Relaxed structures from a DFT study of BF3 adsorbed on amorphous Al2O3 with 7.2 F per nm²

They can include metastable forms and reference structures, such as a clean host or a free molecule. Learned potentials proposed many of the starting structures, and made any amorphous part.

A slab (Al36BF11H6O53), relaxed in r2SCAN+rVV10 with the first 52 atoms held:
107
Lattice="10.3634 0 0 -0.0736 10.699 0 0 0 28" pbc="T T F"
H 0.559 4.656 5
H 9.607 0.713 5.199
H 5.632 10.403 5.731
O 0.467 5.129 5.829
O 9.748 10.666 5.761
H 9.216 6.821 6.071
O 5.081 10.394 6.52
H 5.85 3.325 6.611
H 1.074 0.032 6.696
O 8.667 6.339 6.703
O 9.895 2.857 6.856
O 7.309 9.059 6.923
O 7.394 1.112 7.008
O 5.21 2.731 7.013
O 2.407 3.369 7.13
Al 9.449 4.684 7.081
Al 1.776 5.05 7.104
O 2.843 6.349 7.106
Al 8.641 10.293 7.097
O 1.708 0.529 7.281
Al 1.059 2.227 7.485
Al 5.694 1.061 7.626
O 7.882 4.029 7.639
O 9.609 8.793 7.656
Al 8.473 2.212 7.85
Al 5.698 9.097 7.78
Al 8.071 7.673 7.858
O 3.776 9.044 8.201
Al 3.864 3.176 8.336
O 0.419 4.942 8.326
O 9.387 0.712 8.424
Al 3.141 7.388 8.432
O 4.031 1.361 8.509
O 6.329 7.542 8.528
Al 2.936 10.63 8.5
O 5.972 10.427 8.972
Al 6.879 4.149 9.114
O 0.801 2.328 9.245
O 5.134 4.168 9.174
Al 10.305 8.272 9.16
O 1.593 7.613 9.329
O 9.011 7.104 9.36
O 7.605 2.534 9.503
O 2.728 4.054 9.619
Al 0.226 0.58 9.739
O 4.096 6.629 9.674
Al 0.954 4.024 9.782
O 1.936 10.629 9.955
O 7.274 5.504 10.122
Al 5.875 6.843 10.183
O 9.971 9.604 10.252
Al 4.009 4.947 10.604
Al 8.887 5.93 10.683
Al 5.914 10.107 10.673
O 10.058 4.582 10.894
Al 1.993 7.248 11.042
Al 8.158 1.855 11.062
O 6.348 8.384 11.177
O 9.835 1.253 11.275
O 7.036 0.566 11.482
O 2.474 5.635 11.525
O 5.213 5.713 11.647
O 4.482 10.562 11.639
O 0.311 7.466 11.656
Al 2.633 10.433 11.656
Al 10.09 9.178 11.911
O 2.808 8.522 11.961
O 2.343 1.477 12.2
O 8.063 3.236 12.167
O 5.258 2.501 12.312
O 8.599 5.937 12.487
O 0.982 10.17 12.56
Al 9.553 4.264 12.741
Al 0.569 1.189 12.795
Al 5.722 0.714 12.914
Al 7.037 8.473 12.89
O 8.826 8.541 12.931
Al 3.622 2.353 13.006
F 0.318 2.941 13.037
Al 6.65 3.166 13.253
Al 2.246 5.243 13.278
Al 9.969 6.988 13.335
O 0.528 5.448 13.413
Al 5.078 5.926 13.386
O 3.274 3.925 13.511
O 6.546 9.954 13.65
Al 2.75 8.167 13.714
O 6.441 7.068 13.758
O 3.438 6.539 13.862
F 4.252 1.047 14.018
O 6.185 4.672 14.022
O 9.489 0.665 14.109
O 6.826 1.673 14.109
Al 7.656 5.726 14.117
F 1.042 7.888 14.144
O 8.729 4.27 14.425
Al 7.767 0.294 14.594
F 1.225 1.312 14.637
F 3.421 9.355 14.607
F 8.923 6.799 14.83
B 10.342 0.869 15.238
Al 9.627 3.896 15.902
F 0.858 4.349 15.876
F 9.808 2.109 15.974
F 0.114 10.618 16.134
F 7.753 10.526 16.165
F 8.672 4.36 17.157

A slab (Al36F8H6O53), relaxed in r2SCAN+rVV10 with the first 52 atoms held:
103
Lattice="10.3634 0 0 -0.0736 10.699 0 0 0 28" pbc="T T F"
H 0.559 4.656 5
H 9.607 0.713 5.199
H 5.632 10.403 5.731
O 0.467 5.129 5.829
O 9.748 10.666 5.761
H 9.216 6.821 6.071
O 5.081 10.394 6.52
H 5.85 3.325 6.611
H 1.074 0.032 6.696
O 8.667 6.339 6.703
O 9.895 2.857 6.856
O 7.309 9.059 6.923
O 7.394 1.112 7.008
O 5.21 2.731 7.013
O 2.407 3.369 7.13
Al 9.449 4.684 7.081
Al 1.776 5.05 7.104
O 2.843 6.349 7.106
Al 8.641 10.293 7.097
O 1.708 0.529 7.281
Al 1.059 2.227 7.485
Al 5.694 1.061 7.626
O 7.882 4.029 7.639
O 9.609 8.793 7.656
Al 8.473 2.212 7.85
Al 5.698 9.097 7.78
Al 8.071 7.673 7.858
O 3.776 9.044 8.201
Al 3.864 3.176 8.336
O 0.419 4.942 8.326
O 9.387 0.712 8.424
Al 3.141 7.388 8.432
O 4.031 1.361 8.509
O 6.329 7.542 8.528
Al 2.936 10.63 8.5
O 5.972 10.427 8.972
Al 6.879 4.149 9.114
O 0.801 2.328 9.245
O 5.134 4.168 9.174
Al 10.305 8.272 9.16
O 1.593 7.613 9.329
O 9.011 7.104 9.36
O 7.605 2.534 9.503
O 2.728 4.054 9.619
Al 0.226 0.58 9.739
O 4.096 6.629 9.674
Al 0.954 4.024 9.782
O 1.936 10.629 9.955
O 7.274 5.504 10.122
Al 5.875 6.843 10.183
O 9.971 9.604 10.252
Al 4.009 4.947 10.604
Al 8.892 5.945 10.681
Al 5.865 10.105 10.684
O 10.05 4.581 10.899
Al 8.113 1.799 11.047
Al 1.998 7.269 11.048
O 9.812 1.306 11.177
O 6.32 8.38 11.184
O 6.992 0.544 11.487
O 2.434 5.637 11.543
O 5.208 5.697 11.649
O 0.329 7.44 11.699
Al 2.605 10.459 11.68
O 4.447 10.565 11.672
Al 10.06 9.198 11.929
O 2.823 8.521 11.966
O 7.958 3.201 12.137
O 2.28 1.48 12.329
O 5.21 2.462 12.337
O 8.679 5.893 12.495
O 0.985 10.168 12.521
Al 9.399 4.133 12.634
Al 0.41 1.166 12.761
F 0.341 3.004 12.908
Al 7.027 8.488 12.906
O 8.814 8.482 12.907
Al 5.71 0.673 12.99
Al 3.596 2.348 13.075
Al 6.581 3.116 13.274
Al 2.331 5.28 13.289
Al 5.106 5.903 13.392
Al 9.986 7.019 13.368
O 3.365 3.975 13.524
O 9.434 0.718 13.747
O 6.47 7.04 13.736
Al 2.776 8.196 13.716
O 6.573 9.956 13.678
O 0.649 5.487 13.796
O 3.485 6.573 13.868
O 6.225 4.655 14.034
F 4.229 1.051 14.089
Al 7.686 5.711 14.107
O 6.795 1.661 14.156
F 1.059 7.955 14.15
O 8.826 4.297 14.4
Al 7.947 0.36 14.521
F 3.454 9.364 14.626
F 8.908 6.827 14.825
Al -0.007 4.524 15.284
F 1.024 3.229 15.386
F 7.987 10.497 16.068
F 10.281 5.432 16.649
